Relaxed structures from a DFT study of these cases:
- the reaction hexyne → C6H10* (in which its C bonds to the surface's O; hexyne = 3-hexyne) on hydroxylated monoclinic ZrO2(-111), with 4.5 bridging OH per nm²
- the reaction O-H* + hexyne → O-(hexyne·H)* (hexyne = 3-hexyne) on hydroxylated monoclinic ZrO2(-111), with 4.5 bridging OH per nm²
- 3-hexyne adsorbed on hydroxylated monoclinic ZrO2(-111), with 4.5 bridging OH per nm²

They can include metastable forms and reference structures, such as a clean host or a free molecule. Learned potentials proposed many of the starting structures, and made any amorphous part.

A slab (C6H22O78Zr36), relaxed in r2SCAN+rVV10 with the first 45 atoms held:
142
Lattice="11.9703 0 0 -4.9808 11.1149 0 0 0 32.5" pbc="T T F"
H 0.136 2.003 6.001
H 6.455 5.707 6.001
H 0.808 9.414 6
H 7.439 2.71 6.131
H 1.79 6.416 6.131
H -3.862 10.115 6.135
O -0.314 2.757 6.399
O 6.005 6.461 6.4
O 0.357 10.167 6.4
O 7.946 3.331 6.665
O 2.297 7.037 6.664
O -3.355 10.739 6.665
O 10.665 0.424 7.316
O 5.014 4.129 7.315
O -0.636 7.834 7.316
O 4.15 0.677 7.63
O 8.146 0.699 7.563
Zr 9.684 2.355 7.648
O -1.501 4.382 7.631
O 2.496 4.404 7.561
Zr 4.033 6.059 7.648
O -3.154 8.109 7.562
O 4.819 8.087 7.63
Zr -1.617 9.764 7.648
Zr 3.741 2.632 8.046
Zr -1.91 6.337 8.046
Zr 4.411 10.042 8.046
Zr 6.226 0.108 8.101
Zr 0.575 3.813 8.1
Zr 6.894 7.518 8.101
O 1.75 2.014 8.175
O 8.07 5.719 8.178
O 2.42 9.424 8.178
Zr 0.501 0.4 8.405
Zr 6.821 4.106 8.405
Zr 1.17 7.811 8.405
O 5.89 2.14 8.743
O 0.24 5.845 8.743
O 6.559 9.55 8.743
O -0.659 2.231 9.026
O 5.661 5.936 9.027
O 0.01 9.641 9.027
O 8.57 3.07 9.241
O 2.919 6.775 9.241
O -2.731 10.48 9.24
O 3.787 3.014 9.974
O -1.863 6.696 9.998
O 4.472 10.422 9.988
O 6.678 0.181 10.308
O 1.019 3.91 10.302
O 7.363 7.576 10.334
O 0.238 0.305 10.543
O 6.579 4.029 10.542
O 0.915 7.731 10.544
Zr 5.554 2.033 10.84
Zr -0.098 5.736 10.844
Zr 6.241 9.425 10.842
O 4.927 7.872 11.024
O 4.247 0.473 11.053
Zr -0.259 2.326 11.139
O -1.407 4.166 11.065
Zr 6.039 6.024 11.185
Zr 0.385 9.742 11.164
Zr 8.624 3.522 11.301
Zr 2.971 7.275 11.255
Zr -2.688 10.977 11.273
O 9.76 1.714 11.438
O 4.078 5.46 11.394
O -1.58 9.13 11.396
Zr 8.426 0.16 11.572
Zr 2.764 3.877 11.566
Zr -2.874 7.56 11.603
O 1.777 1.888 11.867
O 2.459 9.304 11.903
O 8.123 5.514 11.966
O 7.293 1.987 12.065
O 1.646 5.716 12.107
O -4.006 9.393 12.12
O 4.563 3.023 12.377
O 5.215 10.27 12.436
O -1.091 6.624 12.451
O -0.245 2.82 13.152
O 6.1 6.474 13.21
O 0.406 10.113 13.18
O 3.332 7.368 13.399
O -2.341 11.048 13.399
O 8.925 3.52 13.62
O 8.209 0.105 13.697
O 2.447 3.769 13.664
O -3.219 7.442 13.709
Zr 2.146 9.213 14.047
Zr 1.476 1.827 14.113
Zr 7.852 5.44 14.095
O 0.219 0.159 14.273
O 5.632 1.415 14.287
Zr 4.528 3.248 14.337
Zr 2.173 5.821 14.321
Zr -3.54 9.491 14.324
Zr 7.559 1.996 14.402
Zr -1.072 7.001 14.39
O 0.956 7.615 14.389
Zr 5.281 10.581 14.371
O 6.565 3.85 14.591
Zr -1.049 3.66 14.784
O 4.181 5.231 14.782
O 0.208 5.264 14.765
Zr 4.97 7.24 14.788
O -1.494 8.932 14.813
O 6.465 8.878 14.776
Zr -0.72 10.962 14.756
O -2.305 5.473 15.148
O 3.98 9.165 15.125
O 3.32 1.784 15.157
O 9.767 1.479 15.348
O 0.461 2.646 15.611
O 1.079 10.16 15.715
O 6.673 6.304 15.798
O -2.681 10.575 16.027
O 3.065 6.841 16.057
H 1.564 10.923 16.118
O 7.205 1.423 16.346
H 6.39 5.53 16.299
H 1.898 0.235 16.434
H 2.622 7.605 16.443
H 11.584 0.292 16.646
C 10.111 1.811 16.62
H 8.963 3.575 16.572
H 7.85 1.535 17.049
C 9.688 2.989 17.139
C 10.924 0.796 17.359
H 4.342 10.418 17.394
H -1.254 5.492 17.706
H 0.057 4.314 17.857
H -0.382 1.296 18.065
C 5.041 10.903 18.081
C -0.855 4.687 18.328
C 10.085 3.561 18.467
H 5.643 10.123 18.547
H 9.437 0.281 18.86
H 9.191 3.948 18.967
H 10.482 2.776 19.114
H -0.598 5.107 19.302

A slab (H12O78Zr36), relaxed in r2SCAN+rVV10 with the first 45 atoms held:
126
Lattice="11.9703 0 0 -4.9808 11.1149 0 0 0 32.5" pbc="T T F"
H 0.136 2.003 6.001
H 6.455 5.707 6.001
H 0.808 9.414 6
H 7.439 2.71 6.131
H 1.79 6.416 6.131
H -3.862 10.115 6.135
O -0.314 2.757 6.399
O 6.005 6.461 6.4
O 0.357 10.167 6.4
O 7.946 3.331 6.665
O 2.297 7.037 6.664
O -3.355 10.739 6.665
O 10.665 0.424 7.316
O 5.014 4.129 7.315
O -0.636 7.834 7.316
O 4.15 0.677 7.63
O 8.146 0.699 7.563
Zr 9.684 2.355 7.648
O -1.501 4.382 7.631
O 2.496 4.404 7.561
Zr 4.033 6.059 7.648
O -3.154 8.109 7.562
O 4.819 8.087 7.63
Zr -1.617 9.764 7.648
Zr 3.741 2.632 8.046
Zr -1.91 6.337 8.046
Zr 4.411 10.042 8.046
Zr 6.226 0.108 8.101
Zr 0.575 3.813 8.1
Zr 6.894 7.518 8.101
O 1.75 2.014 8.175
O 8.07 5.719 8.178
O 2.42 9.424 8.178
Zr 0.501 0.4 8.405
Zr 6.821 4.106 8.405
Zr 1.17 7.811 8.405
O 5.89 2.14 8.743
O 0.24 5.845 8.743
O 6.559 9.55 8.743
O -0.659 2.231 9.026
O 5.661 5.936 9.027
O 0.01 9.641 9.027
O 8.57 3.07 9.241
O 2.919 6.775 9.241
O -2.731 10.48 9.24
O 3.787 3.014 9.979
O -1.862 6.699 10.001
O 4.476 10.427 9.989
O 6.677 0.18 10.303
O 1.027 3.906 10.307
O 7.36 7.594 10.336
O 0.245 0.308 10.541
O 6.567 4.03 10.541
O 0.91 7.724 10.547
Zr 5.558 2.03 10.841
Zr -0.097 5.734 10.848
Zr 6.23 9.441 10.86
O 4.249 0.465 11.043
O -1.408 4.165 11.045
O 4.922 7.882 11.028
Zr -0.268 2.327 11.126
Zr 6.039 6.04 11.179
Zr 0.391 9.741 11.169
Zr 8.61 3.538 11.286
Zr 2.967 7.275 11.26
Zr -2.676 10.953 11.257
O 9.761 1.728 11.44
O 4.082 5.455 11.399
O -1.572 9.121 11.402
Zr 8.424 0.164 11.571
Zr 2.777 3.882 11.575
Zr -2.877 7.552 11.614
O 1.792 1.871 11.864
O 8.096 5.548 11.935
O 2.457 9.299 11.885
O 7.295 1.984 12.055
O 1.648 5.71 12.114
O -3.998 9.396 12.129
O 4.558 2.982 12.403
O -1.104 6.586 12.47
O 5.23 10.32 12.459
O -0.179 2.858 13.143
O 6.082 6.496 13.214
O 0.417 10.136 13.186
O 3.328 7.385 13.396
O -2.311 11.068 13.395
O 8.923 3.597 13.49
O 8.141 0.07 13.669
O 2.442 3.75 13.677
O -3.219 7.432 13.727
Zr 1.568 1.767 14.014
Zr 2.169 9.204 14.041
Zr 7.817 5.45 14.081
O 0.248 0.215 14.246
Zr 2.144 5.81 14.322
O 0.938 7.59 14.347
Zr -3.553 9.494 14.33
Zr 7.667 1.991 14.411
Zr 4.569 3.254 14.361
Zr -1.063 6.952 14.414
Zr 5.254 10.734 14.403
O 5.667 1.419 14.454
O 6.594 3.841 14.513
Zr -1.229 3.55 14.659
O 0.209 5.19 14.841
O 4.173 5.243 14.763
Zr 4.963 7.28 14.794
O -1.479 8.903 14.81
Zr -0.684 10.948 14.779
O 6.487 8.956 14.853
O 9.816 1.662 15.008
O -2.329 5.382 15.147
O 4 9.211 15.103
O 3.296 1.788 15.161
O 0.432 2.578 15.734
O 1.105 10.124 15.734
O 6.691 6.338 15.771
O 3.054 6.874 16.036
O -2.676 10.553 16.017
H 1.624 10.863 16.128
H 0.96 3.201 16.243
H 1.861 0.191 16.425
O 7.473 1.394 16.357
H 7.197 6.909 16.357
H 2.612 7.627 16.446
H 8.295 1.355 16.853
